Relaxed point defects in SbN9 (P-1)

Each is one defect in a periodic cell, named by the atoms that it adds and removes. Nearby atoms may have rearranged, and its site needn't be the most stable one. Unless it was free, the lattice is the bulk crystal's, which may come from another functional.

Sn in place of one Sb atom (N72Sb7Sn, charge -1), loosely relaxed in r2SCAN+rVV10:
80
Lattice="4.5097 6.3147 -6.339 3.0279 -7.3066 -6.3977 -8.565 6.342 -6.2324" pbc="T T T"
N 0.761 3.15 -16.342
N -2.611 3.606 -16.034
N -0.446 6.902 -14.812
N 2.159 1.189 -14.647
N -0.792 5.861 -14.467
Sb -0.297 2.714 -13.802
N -3.993 5.096 -13.812
N 1.669 1.638 -13.625
N -3.27 4.313 -13.373
N -2.538 3.461 -12.902
N 5.402 1.325 -12.49
N -1.031 1.289 -12.385
N -0.376 8.233 -12.319
N 6.134 0.47 -12.01
N -0.261 0.474 -11.906
N 0.352 7.371 -11.857
N -5.517 3.246 -11.713
N 1.069 3.277 -11.678
N -4.69 10.042 -11.623
N 6.811 -0.326 -11.536
Sb 2.941 2.169 -11.531
N 0.432 -0.295 -11.408
Sn -3.54 1.99 -11.421
N 1.046 6.573 -11.404
Sb -2.791 8.951 -11.443
N 3.543 -0.994 -10.798
N -2.943 -1.064 -10.745
N -6.016 3.691 -10.697
N 0.582 3.715 -10.646
N -2.369 5.804 -10.621
N -5.178 10.489 -10.597
N -3.345 -2.084 -10.401
N 3.175 -2.023 -10.443
N -2.75 4.793 -10.217
N 2.806 -3.111 -10.034
N 3.477 3.684 -9.993
N -3.13 3.708 -9.821
N -0.602 -2.682 -9.699
N -6.439 4.101 -9.708
N 0.11 4.134 -9.69
N 5.353 1.207 -9.368
N -1.163 1.266 -9.265
N -0.418 8.073 -9.217
N 1.979 1.673 -9.038
N -4.611 1.675 -8.902
N -3.815 8.49 -8.934
N 2.396 7.403 -8.655
N 1.621 0.578 -8.634
N 4.134 -5.166 -8.475
N -4.194 7.4 -8.537
N 4.887 1.627 -8.409
N 1.262 -0.451 -8.273
N -1.64 1.691 -8.312
N 2.033 6.374 -8.29
N -4.567 6.375 -8.176
N -2.085 -1.127 -7.55
Sb -4.011 3.25 -7.556
Sb 1.862 -3.59 -7.488
Sb 2.545 3.178 -7.526
N -1.339 5.652 -7.507
N 3.671 -4.729 -7.438
N 4.406 2.068 -7.376
N -2.146 2.137 -7.294
N -1.408 -1.918 -7.068
N -7.234 4.848 -7.027
N -0.653 4.857 -7.043
N -0.669 -2.765 -6.586
N -6.489 4.001 -6.559
N 0.08 3.998 -6.576
N 1.669 1.821 -6.095
N 2.412 0.972 -5.621
N -2.65 3.781 -5.283
N 3.092 0.182 -5.142
Sb -0.817 2.673 -5.09
N -0.299 -0.507 -4.405
N -3.145 4.21 -4.254
N -0.665 -1.535 -4.046
N 1.579 1.712 -3.031
N -1.751 2.188 -2.698
N 0.651 -0.7 -1.268

Sn in place of one Sb atom (N72Sb7Sn, charge +1), loosely relaxed in r2SCAN+rVV10:
80
Lattice="4.5097 6.3147 -6.339 3.0279 -7.3066 -6.3977 -8.565 6.342 -6.2324" pbc="T T T"
N 0.856 3.023 -16.278
N -2.544 3.657 -15.892
N -0.356 6.783 -14.958
N -0.666 5.719 -14.675
N 2.272 1.047 -14.621
Sb -0.089 2.517 -13.877
N 1.749 1.498 -13.606
N -2.475 4.004 -12.754
N -2.538 5.113 -12.837
N 5.358 1.347 -12.499
N -1.053 1.234 -12.398
N -0.398 8.014 -12.342
N 6.138 0.537 -12.011
N -0.308 0.413 -11.877
N 0.361 7.171 -11.881
N 1.069 3.135 -11.673
N 6.853 -0.213 -11.518
N -4.626 10.099 -11.487
N 0.379 -0.346 -11.357
Sb 2.968 2.146 -11.408
N 1.055 6.383 -11.418
Sb -2.861 8.838 -11.393
N -5.374 6.732 -11.16
N 3.575 -1.207 -11.02
Sn -3.334 1.766 -11.012
N -3.007 -1.158 -10.739
N 0.524 3.594 -10.68
N 3.174 -2.2 -10.606
N -5.098 10.536 -10.448
N -3.335 -2.189 -10.349
N 3.837 4.77 -10.283
N -2.339 5.865 -10.288
N 2.767 -3.257 -10.139
N -2.728 4.805 -10.054
N -6.212 4.003 -10.038
N 3.407 3.696 -9.889
N -3.13 3.691 -9.798
N 0.007 4.033 -9.758
N -0.551 -2.837 -9.737
N -1.512 1.186 -9.466
N 5.502 1.557 -9.292
N -0.256 7.926 -9.158
N -4.537 1.598 -8.966
N 1.856 1.717 -8.858
N -3.678 8.323 -8.932
N 2.437 7.227 -8.637
N -4.119 7.265 -8.507
N 1.256 0.744 -8.425
N -1.804 1.551 -8.403
N 4.958 1.841 -8.323
N 4.154 -4.903 -8.156
N 3.884 -0.609 -8.212
N 2.04 6.226 -8.245
N -4.551 6.273 -8.128
N 0.702 -0.187 -8.04
Sb 1.569 -3.693 -7.746
N -2.237 -1.307 -7.586
N 3.255 -1.313 -7.625
N -7.77 5.538 -7.518
N -1.35 5.581 -7.457
Sb -4.087 3.126 -7.382
Sb 2.484 3.248 -7.438
N -2.162 1.94 -7.328
N 4.377 2.115 -7.284
N 3.535 -4.366 -7.247
N -0.682 4.729 -7.083
N -1.524 -2.022 -7.041
N -7.109 4.735 -7.033
N 0.039 3.814 -6.699
N -0.74 -2.789 -6.502
N -6.408 3.865 -6.527
N 1.677 1.941 -5.884
N 2.448 1.131 -5.393
N -2.688 3.598 -5.355
Sb -0.755 2.499 -5.185
N 2.261 -2.509 -4.899
N -0.248 -0.538 -4.298
N -3.151 4.048 -4.32
N -1.675 1.981 -2.739
N 1.738 1.897 -2.586

Sn in place of one Sb atom (N72Sb7Sn, charge +3), loosely relaxed in r2SCAN+rVV10:
80
Lattice="4.5097 6.3147 -6.339 3.0279 -7.3066 -6.3977 -8.565 6.342 -6.2324" pbc="T T T"
N 0.804 3.082 -16.267
N -2.56 3.667 -15.979
N -0.599 5.717 -15.012
N -3.818 1.188 -14.681
Sb -0.072 2.638 -14.093
N 1.64 1.466 -13.691
N -4.035 1.513 -13.603
N -2.313 5.332 -12.962
N -2.294 4.223 -12.857
N -4.397 1.889 -12.486
N -0.451 7.905 -12.518
N 5.279 1.38 -12.376
N -1.341 1.371 -12.308
N 6.038 0.469 -12.053
N 0.305 7.067 -12.028
N -0.593 0.491 -11.869
N 6.703 -0.388 -11.693
N 1.061 3.112 -11.71
N -4.632 10.108 -11.573
N 0.144 -0.304 -11.503
N 0.964 6.271 -11.539
Sb -2.912 8.824 -11.483
Sb 2.868 2.01 -11.354
N -5.463 6.797 -11.068
N 3.544 -1.117 -11.027
Sn -2.993 1.902 -10.947
N -3.042 -1.126 -10.791
N 0.532 3.58 -10.709
N 3.17 -2.126 -10.629
N -5.111 10.546 -10.53
N 3.791 4.678 -10.375
N -3.374 -2.133 -10.35
N -2.328 5.949 -10.336
N 2.785 -3.189 -10.154
N -2.656 4.86 -10.196
N 3.434 3.583 -9.953
N -3.037 3.732 -9.956
N -6.158 3.967 -9.881
N 0.026 4.02 -9.78
N -0.422 -2.84 -9.646
N -1.492 1.172 -9.452
N -4.407 1.564 -9.342
N 5.545 1.374 -9.219
N -0.32 7.906 -9.23
N -4.747 0.429 -9.023
N -3.774 8.379 -8.976
N 1.903 1.653 -8.903
N 1.309 0.671 -8.473
N -4.153 7.319 -8.495
N 2.361 7.276 -8.544
N -1.804 1.529 -8.376
N 4.999 1.737 -8.282
N -0.846 8.319 -8.303
N 1.998 6.232 -8.241
N 3.841 -0.735 -8.083
N 0.754 -0.255 -8.085
N -4.53 6.316 -8.09
Sb 1.197 -3.596 -7.605
N -2.204 -1.37 -7.61
N -7.621 5.528 -7.568
Sb 2.503 3.237 -7.498
N -1.409 5.541 -7.497
N 3.364 -1.482 -7.411
N -2.151 1.883 -7.305
N 4.414 2.114 -7.268
Sb -4.135 3.169 -7.272
N -1.481 -2.129 -7.154
N -6.96 4.74 -7.073
N -0.721 4.715 -7.106
N 0.032 3.826 -6.718
N -0.744 -2.974 -6.647
N -6.283 3.859 -6.525
N 1.612 1.977 -5.884
N -2.816 3.603 -5.357
N 2.365 1.178 -5.334
Sb -0.629 2.549 -5.13
N 2.105 -2.42 -4.716
N -0.361 -0.609 -4.394
N -3.182 4.055 -4.294
N -1.765 2.068 -2.566

Sn in place of one Sb atom (N72Sb7Sn, atomic moments summing to 0.7 μB), loosely relaxed in r2SCAN+rVV10:
80
Lattice="4.5097 6.3147 -6.339 3.0279 -7.3066 -6.3977 -8.565 6.342 -6.2324" pbc="T T T"
N 1.122 4.206 -16.628
N 0.769 3.109 -16.24
N -2.622 3.62 -15.864
N -0.327 6.749 -14.948
N 2.236 1.079 -14.672
N -0.689 5.698 -14.672
Sb -0.095 2.545 -13.85
N 1.748 1.523 -13.638
N -2.444 5.203 -12.71
N -2.325 4.099 -12.622
N 5.384 1.364 -12.499
N -1.008 1.251 -12.354
N -0.444 8.046 -12.392
N 6.132 0.532 -12.004
N -0.267 0.408 -11.863
N 0.295 7.198 -11.921
N 1.11 3.141 -11.67
N 6.829 -0.238 -11.512
N 1.001 6.412 -11.462
N -4.743 10.056 -11.474
N 0.411 -0.378 -11.372
Sb 3.039 2.142 -11.445
Sb -2.888 8.927 -11.417
N -5.34 6.66 -11.219
N 3.445 -1.2 -10.911
Sn -3.188 1.762 -10.921
N -3.025 -1.083 -10.665
N 0.58 3.604 -10.674
N 3.033 -2.199 -10.507
N -5.2 10.497 -10.431
N -2.348 5.931 -10.177
N 2.626 -3.273 -10.102
N -6.202 3.993 -10.026
N 3.474 3.664 -9.919
N -2.716 4.862 -9.948
N -0.625 -2.831 -9.744
N -3.09 3.734 -9.717
N 0.076 4.048 -9.744
N -1.537 1.281 -9.409
N 5.564 1.541 -9.265
N -0.32 7.964 -9.226
N -4.463 1.544 -8.954
N 1.931 1.653 -8.957
N -3.732 8.368 -8.892
N 1.373 0.632 -8.579
N 2.329 7.189 -8.601
N -4.174 7.313 -8.464
N 4.12 -5.015 -8.32
N 5.009 1.829 -8.303
N 4.02 -0.688 -8.162
N 0.855 -0.336 -8.245
N -1.468 1.564 -8.246
N 1.955 6.187 -8.186
N -4.606 6.319 -8.088
Sb 1.614 -3.731 -7.852
N 3.39 -1.411 -7.601
N -2.246 -1.281 -7.58
Sb -3.996 3.149 -7.48
Sb 2.464 3.171 -7.472
N 3.526 -4.505 -7.382
N -1.26 5.62 -7.419
N -2.108 2.119 -7.285
N 4.409 2.106 -7.276
N -1.523 -1.998 -7.048
N -7.273 4.824 -6.98
N -0.591 4.771 -7.042
N 0.115 3.857 -6.633
N -0.728 -2.763 -6.527
N -6.534 4.011 -6.447
N 1.677 1.783 -6.018
N 2.473 1.022 -5.497
Sb -0.924 2.419 -5.375
N -2.739 3.638 -5.361
N 2.302 -2.537 -4.887
N -0.252 -0.544 -4.329
N -3.206 4.065 -4.321
N -0.643 -1.563 -3.974
N 1.682 1.803 -2.778
N -1.81 1.929 -2.749
N 0.622 -0.752 -1.284

Sn in place of one Sb atom (N72Sb7Sn, charge +2, atomic moments summing to 0.8 μB), loosely relaxed in r2SCAN+rVV10:
80
Lattice="4.5097 6.3147 -6.339 3.0279 -7.3066 -6.3977 -8.565 6.342 -6.2324" pbc="T T T"
N -1.687 6.053 -17.728
N 0.856 3.062 -16.286
N -2.53 3.673 -15.909
N -0.294 6.777 -15.085
N -0.559 5.709 -14.774
N 2.241 1.018 -14.63
Sb -0.083 2.57 -13.935
N 1.695 1.46 -13.621
N -2.431 5.189 -12.924
N -2.45 4.079 -12.845
N -1.217 1.331 -12.421
N 5.39 1.323 -12.397
N -0.396 7.946 -12.392
N 6.17 0.489 -11.951
N -0.521 0.432 -11.948
N 0.375 7.117 -11.916
N 1.061 3.112 -11.697
N 0.141 -0.39 -11.5
N -4.616 10.121 -11.511
Sb 2.943 2.099 -11.387
N 1.06 6.333 -11.439
Sb -2.876 8.842 -11.402
N -5.409 6.781 -11.106
N 3.523 -1.163 -10.982
Sn -3.255 1.822 -11.027
N -3.045 -1.122 -10.786
N 0.505 3.574 -10.71
N 3.157 -2.172 -10.577
N -5.087 10.556 -10.468
N -3.355 -2.15 -10.371
N -2.347 5.894 -10.351
N 3.82 4.744 -10.316
N 2.783 -3.244 -10.111
N -2.744 4.832 -10.149
N -3.166 3.725 -9.894
N 3.409 3.665 -9.908
N -6.196 3.981 -9.943
N -0.027 4.012 -9.795
N -0.508 -2.842 -9.717
N -1.548 1.194 -9.515
N 5.509 1.461 -9.245
N -0.254 7.905 -9.152
N -4.528 1.611 -9.086
N -3.684 8.356 -8.96
N 1.873 1.708 -8.878
N -6.805 8.315 -8.674
N 2.479 7.232 -8.557
N 1.252 0.736 -8.467
N -4.111 7.295 -8.526
N -1.823 1.551 -8.439
N 4.968 1.796 -8.292
N 2.052 6.225 -8.219
N 3.852 -0.661 -8.112
N 0.68 -0.192 -8.107
N -4.53 6.301 -8.139
N 4.239 -4.849 -7.956
Sb 1.576 -3.702 -7.605
N -2.164 -1.342 -7.586
N -7.668 5.516 -7.556
Sb 2.491 3.25 -7.467
N -1.412 5.532 -7.501
N 3.196 -1.26 -7.444
N -2.148 1.919 -7.353
N 4.39 2.131 -7.266
Sb -4.095 3.122 -7.305
N -1.466 -2.087 -7.064
N -7.004 4.723 -7.064
N -0.719 4.717 -7.094
N 3.65 -4.323 -7.012
N 0.032 3.839 -6.683
N -0.709 -2.893 -6.537
N -6.319 3.85 -6.53
N 1.647 1.964 -5.883
N 2.412 1.165 -5.359
N -2.732 3.569 -5.362
Sb -0.703 2.522 -5.154
N 2.16 -2.462 -4.797
N -0.282 -0.561 -4.338
N -3.166 4.036 -4.318
N -1.594 1.991 -2.617

Zr in place of one Sb atom (N72Sb7Zr, charge -1), loosely relaxed in r2SCAN+rVV10:
80
Lattice="4.5097 6.3147 -6.339 3.0279 -7.3066 -6.3977 -8.565 6.342 -6.2324" pbc="T T T"
N 0.825 4.017 -16.487
N -2.622 3.454 -16.044
N 1.986 1.303 -14.848
N -0.909 5.962 -14.755
N -3.263 8.048 -14.68
N -4.07 5.123 -13.843
N 1.655 1.712 -13.748
Sb -0.169 2.789 -13.577
N -4.732 1.406 -13.359
N -3.432 4.29 -13.366
N -2.753 3.405 -12.887
N -0.412 8.064 -12.625
N 5.467 1.107 -12.406
N -1.274 1.425 -12.183
N 0.283 7.236 -12.05
N 6.175 0.22 -11.95
Sb -3.029 8.743 -11.987
N -0.562 0.486 -11.826
N 0.968 3.157 -11.658
N -4.716 10.001 -11.68
N 6.805 -0.62 -11.499
N 0.131 -0.362 -11.502
N -5.43 3.029 -11.523
N 0.899 6.456 -11.479
Zr -3.487 1.914 -11.425
N -5.355 6.704 -11.388
N -3.331 -0.198 -11.157
Sb 3.49 1.904 -11.029
N 3.582 -1.01 -10.685
N -2.218 5.687 -10.737
N -3.51 -1.257 -10.626
N 0.508 3.528 -10.604
N -5.895 3.682 -10.605
N -5.169 10.366 -10.608
N 3.163 -2.028 -10.351
N -2.55 4.64 -10.404
N 3.701 4.863 -10.278
N 2.744 -3.101 -9.967
N -2.887 3.526 -10.042
N 3.311 3.781 -9.886
N -0.676 -2.683 -9.72
N 5.185 1.541 -9.668
N -6.337 4.294 -9.741
N 0.18 3.861 -9.542
N -0.657 8.208 -9.457
N -1.165 0.992 -9.152
N -4.382 1.628 -9.217
N 2.077 1.535 -9.06
N -4.916 0.591 -8.818
N -3.874 8.585 -8.739
N 1.732 0.449 -8.629
N 2.3 7.4 -8.591
N -4.176 7.467 -8.384
N 1.868 6.377 -8.292
N 4.255 -5.305 -8.217
N 1.369 -0.57 -8.241
N -1.62 1.525 -8.245
N -4.502 6.402 -8.066
Sb 2.52 3.19 -7.661
Sb -3.974 3.155 -7.583
N -1.448 5.634 -7.58
N 4.441 2.226 -7.536
Sb 1.855 -3.717 -7.325
N -2.107 2.081 -7.275
N -1.683 -1.321 -7.178
N -7.189 4.846 -7.066
N -0.774 4.891 -7.02
N -0.944 -2.093 -6.758
N -6.427 4.014 -6.594
N -0.02 4.104 -6.472
N -0.172 -2.924 -6.299
N 1.602 1.807 -6.131
N 2.411 1.049 -5.631
N -2.776 3.676 -5.287
Sb -0.832 2.711 -5.072
N -0.427 -0.429 -4.301
N -3.257 4.163 -4.272
N 1.562 1.665 -2.862
N -1.756 2.173 -2.574
N 0.639 -0.734 -1.273

Zr in place of one Sb atom (N72Sb7Zr, charge +1), loosely relaxed in r2SCAN+rVV10:
80
Lattice="4.5097 6.3147 -6.339 3.0279 -7.3066 -6.3977 -8.565 6.342 -6.2324" pbc="T T T"
N 0.833 3.645 -16.574
N -2.467 3.537 -15.814
N -0.451 6.912 -14.968
N 2.273 1.115 -14.678
N -0.879 5.944 -14.537
N -4.168 1.081 -14.33
Sb 0 2.782 -13.884
N -4.228 4.618 -13.751
N 1.822 1.637 -13.663
N -4.687 1.482 -13.287
N -1.805 2.1 -12.615
N 5.369 1.199 -12.482
N -0.389 8.213 -12.496
N -2.265 3.192 -12.33
N 0.307 7.314 -12.038
N 6.055 0.354 -11.92
N 0.109 0.065 -11.759
N 1.032 3.113 -11.741
N 0.951 6.476 -11.592
Sb -2.757 9.128 -11.557
Sb 3.003 2.178 -11.475
N -5.522 2.963 -11.51
N -4.659 10.152 -11.521
N 6.68 -0.43 -11.367
N -5.413 6.553 -11.268
N 0.675 -0.728 -11.226
Zr -3.574 1.883 -11.202
N -3.428 -0.465 -11.044
N 3.67 -1.145 -10.865
N 0.497 3.616 -10.759
N -3.558 -1.556 -10.648
N -6.026 3.603 -10.6
N -2.465 5.812 -10.628
N 3.325 -2.176 -10.494
N -5.083 10.502 -10.431
N -2.851 4.792 -10.274
N 2.973 -3.256 -10.044
N 3.375 3.724 -9.963
N -3.254 3.702 -9.893
N 0.003 4.079 -9.838
N -0.627 -2.946 -9.74
N -1.638 1.351 -9.741
N -6.472 4.196 -9.729
N 5.37 1.428 -9.301
N -0.333 7.927 -9.222
N -4.531 1.658 -9.083
N 1.896 1.741 -8.879
N -6.749 8.025 -8.918
N -3.552 8.533 -8.937
N -1.829 1.679 -8.641
N 1.448 0.677 -8.477
N -3.937 7.457 -8.505
N 4.955 1.815 -8.304
N 2.02 6.308 -8.344
N 1.028 -0.34 -8.142
N -4.33 6.444 -8.128
N 4.008 -0.703 -7.806
N -1.944 -1.202 -7.594
Sb -3.98 3.276 -7.58
N -2.1 2.049 -7.536
N -1.304 5.509 -7.521
Sb 1.96 -3.765 -7.38
Sb 2.463 3.247 -7.41
N 4.474 2.209 -7.252
N -1.286 -1.973 -7.057
N -0.611 4.71 -7.077
N -7.246 4.943 -7.142
N -6.44 4.131 -6.703
N 0.119 3.841 -6.62
N -0.563 -2.804 -6.52
N 1.735 1.903 -5.9
N 2.477 1.03 -5.471
N -2.578 3.586 -5.308
Sb -0.679 2.521 -5.027
N -0.293 -0.509 -4.379
N -3.129 3.973 -4.286
N -0.712 -1.517 -4.024
N -1.475 2.049 -2.615
N -1.989 0.983 -2.298
N 0.554 -0.657 -1.332

Zr in place of one Sb atom (N72Sb7Zr, charge +3), loosely relaxed in r2SCAN+rVV10:
80
Lattice="4.5097 6.3147 -6.339 3.0279 -7.3066 -6.3977 -8.565 6.342 -6.2324" pbc="T T T"
N -1.655 6.398 -17.584
N 0.91 3.621 -16.394
N -2.36 3.69 -15.914
N 2.356 1.143 -14.783
N -0.673 6.81 -14.763
Sb 0.331 3.091 -14.296
N -1.092 5.886 -14.235
N 1.955 1.826 -13.84
N -3.929 4.471 -13.461
N -1.38 1.613 -12.79
N 5.239 1.099 -12.644
N -2.356 1.574 -12.265
N -0.364 8.167 -12.348
N 6.057 0.534 -11.992
N 0.327 7.233 -11.939
N 1.032 3.175 -11.744
Sb -2.899 8.906 -11.712
N 0.499 0.063 -11.618
N -4.616 10.198 -11.608
N 0.951 6.364 -11.535
Sb 2.941 2.292 -11.348
N -5.273 6.872 -11.25
N 0.93 -0.827 -11.113
Zr -4.388 1.681 -11.102
N -3.423 -0.45 -10.755
N 0.434 3.598 -10.76
N -2.476 5.527 -10.841
N 3.779 -1.183 -10.653
N -2.904 4.476 -10.676
N -3.321 3.35 -10.483
N -5.007 10.599 -10.523
N -3.526 -1.544 -10.386
N 3.319 -2.187 -10.346
N 2.824 -3.257 -9.999
N 3.323 3.842 -9.907
N -0.636 -2.933 -9.763
N -0.133 3.986 -9.846
N -6.529 4.634 -9.803
N 5.269 1.518 -9.424
N -1.259 1.077 -9.349
N -0.307 7.802 -9.252
N -3.4 8.727 -9.121
N -4.731 1.509 -8.949
N 1.93 1.805 -8.943
N -6.733 8.21 -8.882
N 2.433 7.284 -8.703
N -3.757 7.651 -8.655
N 1.646 0.691 -8.514
N -1.7 1.539 -8.397
N 4.882 1.871 -8.406
N 2.01 6.273 -8.372
N -4.133 6.641 -8.261
N 4.279 -5.109 -8.124
N 1.368 -0.356 -8.135
Sb 1.719 -3.704 -7.675
N -2.239 -1.386 -7.642
N 4.446 -0.831 -7.568
N -1.345 5.57 -7.589
Sb 2.394 3.372 -7.491
N -2.13 2.007 -7.351
N 4.41 2.256 -7.345
Sb -3.921 3.187 -7.33
N -7.744 5.806 -7.349
N 3.635 -4.726 -7.143
N -1.425 -1.969 -7.056
N -0.642 4.798 -7.119
N -7.072 4.954 -6.982
N -6.364 4.03 -6.584
N 0.112 3.957 -6.634
N -0.615 -2.632 -6.455
N 1.669 1.992 -5.941
N 2.493 1.222 -5.465
N -2.691 3.653 -5.403
N 2.577 -3.298 -5.242
Sb -0.69 2.567 -5.164
N 2.287 -2.474 -4.383
N -0.414 -0.376 -4.356
N -3.221 4.018 -4.36
N -0.8 -1.389 -3.987
N -1.649 2.052 -2.743

Zr in place of one Sb atom (N72Sb7Zr, atomic moments summing to 0.7 μB), loosely relaxed in r2SCAN+rVV10:
80
Lattice="4.5097 6.3147 -6.339 3.0279 -7.3066 -6.3977 -8.565 6.342 -6.2324" pbc="T T T"
N 0.893 3.588 -16.611
N -2.463 3.502 -15.823
N -0.394 6.935 -14.971
N 2.216 1.162 -14.61
N -0.782 5.947 -14.55
N -4.197 1.066 -14.392
Sb -0.235 2.702 -13.818
N -4.247 4.626 -13.717
N 1.706 1.56 -13.573
N -3.685 5.58 -13.617
N -4.694 1.468 -13.341
N -1.808 1.862 -12.74
N 5.365 1.18 -12.507
N -0.372 8.266 -12.505
N -2.147 3.062 -12.269
N 0.325 7.387 -12.02
N -0.098 -0.376 -11.938
N 6.039 0.335 -11.932
N 0.924 3.086 -11.69
Sb 2.878 2.148 -11.529
N -5.505 2.929 -11.535
N 0.976 6.566 -11.546
Sb -2.716 9.134 -11.547
N -4.643 10.163 -11.54
N 6.652 -0.451 -11.368
Zr -3.462 1.876 -11.273
N -5.407 6.561 -11.331
N -3.416 -0.509 -11.06
N 0.577 -0.332 -11.054
N -3.523 -1.607 -10.686
N 3.625 -1.104 -10.718
N 0.447 3.602 -10.686
N -2.371 5.777 -10.682
N -6.026 3.575 -10.643
N 3.304 -2.157 -10.389
N 3.728 4.79 -10.38
N -5.077 10.491 -10.449
N -2.814 4.795 -10.289
N 2.979 -3.262 -9.983
N 3.293 3.721 -9.984
N -3.278 3.737 -9.896
N -6.493 4.174 -9.783
N -0.545 -2.789 -9.687
N -1.604 1.363 -9.707
N 0.02 4.077 -9.738
N 5.344 1.419 -9.342
N -0.362 8.091 -9.199
N -4.502 1.686 -9.097
N -3.548 8.484 -9.039
N 1.86 1.704 -8.85
N -3.975 7.4 -8.68
N -1.805 1.73 -8.623
N 1.563 0.611 -8.392
N 4.898 1.811 -8.36
N 1.971 6.33 -8.365
N -4.407 6.384 -8.355
N 1.274 -0.432 -8.003
Sb -4.006 3.326 -7.667
N -1.954 -1.113 -7.568
N -2.089 2.14 -7.534
N -1.328 5.54 -7.516
Sb 1.987 -3.768 -7.37
Sb 2.466 3.259 -7.449
N 4.419 2.205 -7.308
N -7.294 4.923 -7.184
N -1.35 -1.94 -7.052
N -0.628 4.764 -7.039
N -6.477 4.123 -6.753
N 0.115 3.923 -6.557
N -0.666 -2.82 -6.544
N 1.737 1.942 -5.893
N 2.477 1.052 -5.498
N -2.56 3.669 -5.258
Sb -0.707 2.566 -5.003
N -0.35 -0.524 -4.405
N -3.074 4.092 -4.233
N 1.772 1.654 -2.749
N -1.502 2.057 -2.64
N -2.027 0.998 -2.329
N 0.495 -0.684 -1.37

Zr in place of one Sb atom (N72Sb7Zr, charge +2, atomic moments summing to 0.7 μB), loosely relaxed in r2SCAN+rVV10:
80
Lattice="4.5097 6.3147 -6.339 3.0279 -7.3066 -6.3977 -8.565 6.342 -6.2324" pbc="T T T"
N 0.862 3.572 -16.356
N -2.433 3.531 -15.793
N -0.551 6.871 -14.882
N 2.43 1.163 -14.829
N -0.977 5.913 -14.422
N -4.186 1.067 -14.248
Sb 0.318 2.979 -14.212
N 2.032 1.814 -13.865
N -4.751 1.441 -13.216
N -1.935 2.067 -12.686
N 5.334 1.158 -12.518
N -2.378 3.11 -12.439
N -0.365 8.175 -12.431
N 0.347 7.259 -12.028
N 6.029 0.342 -11.93
N 0.2 0.162 -11.848
N 1.126 3.156 -11.801
N 1 6.408 -11.626
Sb -2.839 8.946 -11.635
N -4.63 10.118 -11.493
Sb 3.041 2.223 -11.411
N -5.64 2.941 -11.441
N 0.715 -0.637 -11.272
N 6.67 -0.41 -11.348
N -5.418 6.617 -11.245
Zr -3.773 1.832 -11.098
N 3.679 -1.162 -10.915
N -3.516 -0.538 -10.859
N 0.513 3.608 -10.84
N -2.527 5.761 -10.674
N 3.333 -2.196 -10.556
N -6.093 3.628 -10.537
N -3.587 -1.607 -10.412
N -5.047 10.476 -10.403
N -2.917 4.738 -10.331
N 2.976 -3.277 -10.107
N -3.314 3.65 -9.945
N 3.391 3.762 -9.912
N -0.07 4.026 -9.949
N -0.57 -2.915 -9.792
N -1.741 1.315 -9.776
N -6.479 4.265 -9.668
N 5.344 1.448 -9.327
N -0.222 7.856 -9.319
N -4.634 1.608 -9.01
N -3.43 8.619 -8.958
N 1.9 1.79 -8.891
N -6.725 8.04 -8.825
N -1.9 1.645 -8.671
N 1.416 0.736 -8.492
N -3.827 7.579 -8.452
N 2.055 6.277 -8.364
N 4.957 1.817 -8.314
N 0.965 -0.264 -8.154
N -4.232 6.588 -8.04
N 4.014 -0.699 -7.815
N 4.155 -1.774 -7.577
N -1.991 -1.302 -7.614
N -2.131 2.011 -7.557
N -1.273 5.512 -7.593
Sb 1.911 -3.798 -7.39
Sb -3.981 3.255 -7.443
Sb 2.41 3.303 -7.418
N 4.476 2.205 -7.258
N -0.591 4.699 -7.161
N -1.255 -1.974 -7.036
N -7.183 4.912 -7.009
N 0.126 3.811 -6.708
N -6.398 4.082 -6.553
N -0.492 -2.718 -6.447
N 1.703 1.938 -5.891
N 2.453 1.077 -5.45
N -2.586 3.613 -5.396
Sb -0.657 2.521 -5.081
N -3.116 4.008 -4.362
N -0.259 -0.47 -4.308
N -0.686 -1.477 -3.965
N -1.475 2.033 -2.64
N -1.968 0.959 -2.319
N 0.64 -0.671 -1.205
